Relaxed structures: Fm-3m Li2S(110) on F-43m CuBr(110)

1 cell of Li2S(110) on 1 of CuBr(110), with [1-10] along [1-10]; the film is strained by −0.6% and −0.6% in the plane and +0.4% along its normal. The learned potential PET-MAD placed the film on the substrate, for up to three pairs of terminations. DFT then relaxed up to 6 Å on each side of the interface, with the rest of the substrate held and the rest of the film rigid, and the same atoms of each slab alone.

The interface (12 Br, 12 Cu, 18 Li and 9 S atoms), relaxed in r2SCAN+rVV10:
51
Lattice="3.9765 0 0 0 5.6236 0 0 0 53.76" pbc="T T F"
Br 0.022 3.847 6.886
Cu 2.013 3.304 8.151
Cu 0.018 5.019 8.93
Br 2.004 1.003 9.031
Cu 1.993 2.685 10.711
Br 0.005 4.041 11.134
Cu 0 0 12.964
Br 1.988 1.406 12.964
Cu 1.988 2.812 14.953
Br 0 4.218 14.953
Cu 0 0 16.941
Br 1.988 1.406 16.941
Cu 1.988 2.812 18.929
Br 0 4.218 18.929
Cu 0 0 20.917
Br 1.988 1.406 20.917
Cu 1.988 2.812 22.906
Br 0 4.218 22.906
Cu 3.958 0.002 24.89
Br 1.971 1.395 24.877
Cu 1.961 2.829 26.845
Br 3.948 4.205 26.868
Br 1.942 1.301 28.773
Cu 3.928 5.331 29.049
Li 1.937 2.878 30.785
S 3.925 4.267 30.975
Li 1.937 5.606 31.011
Li 3.923 0.08 32.934
S 1.935 1.486 32.896
Li 3.923 2.876 32.917
Li 1.935 0.078 34.919
Li 1.935 2.883 34.917
S 3.923 4.291 34.929
Li 3.923 0.075 36.932
S 1.935 1.481 36.932
Li 3.923 2.887 36.932
Li 1.935 0.075 38.941
Li 1.935 2.887 38.941
S 3.923 4.293 38.941
Li 3.923 0.075 40.949
S 1.935 1.481 40.949
Li 3.923 2.887 40.949
Li 1.936 0.074 42.945
Li 1.936 2.888 42.946
S 3.924 4.293 42.928
Li 3.925 0.057 44.939
Li 3.922 2.906 44.94
S 1.936 1.482 44.98
Li 1.937 5.555 46.85
Li 1.937 3.03 46.854
S 3.927 4.293 46.92

The slab of F-43m CuBr(110) alone (12 Br and 12 Cu atoms), relaxed in r2SCAN+rVV10:
24
Lattice="3.9765 0 0 0 5.6236 0 0 0 35.84" pbc="T T F"
Br 0.022 3.847 6.872
Cu 2.013 3.304 8.138
Cu 0.018 5.019 8.916
Br 2.004 1.003 9.017
Cu 1.993 2.685 10.697
Br 0.005 4.041 11.12
Cu 0 0 12.95
Br 1.988 1.406 12.95
Cu 1.988 2.812 14.939
Br 0 4.218 14.939
Cu 0 0 16.927
Br 1.988 1.406 16.927
Cu 1.988 2.812 18.915
Br 0 4.218 18.915
Cu 0 0 20.904
Br 1.988 1.406 20.904
Cu 1.988 2.812 22.892
Br 0 4.218 22.892
Br 1.981 1.231 24.726
Cu 3.969 5.497 25.139
Br 3.961 3.816 26.824
Cu 1.966 2.215 26.929
Cu 3.975 0.491 27.704
Br 1.986 1.028 28.968

The strained slab of Fm-3m Li2S(110) alone (18 Li and 9 S atoms), relaxed in r2SCAN+rVV10:
27
Lattice="3.9765 0 0 0 5.6236 0 0 0 30.24" pbc="T T F"
S 3.926 4.296 7.141
Li 1.937 3.032 7.207
Li 1.936 5.558 7.211
Li 3.925 0.06 9.122
S 1.935 1.485 9.081
Li 3.923 2.91 9.122
Li 1.934 0.078 11.116
Li 1.935 2.89 11.115
S 3.923 4.296 11.133
Li 3.922 0.078 13.111
S 1.934 1.484 13.111
Li 3.922 2.89 13.111
Li 1.934 0.078 15.12
Li 1.934 2.89 15.12
S 3.922 4.296 15.12
Li 3.922 0.078 17.128
S 1.934 1.484 17.128
Li 3.922 2.89 17.128
Li 1.935 0.077 19.124
Li 1.935 2.891 19.125
S 3.923 4.296 19.107
Li 3.924 0.06 21.118
Li 3.921 2.909 21.119
S 1.935 1.484 21.159
Li 1.936 3.032 23.033
Li 1.935 5.558 23.029
S 3.926 4.296 23.099
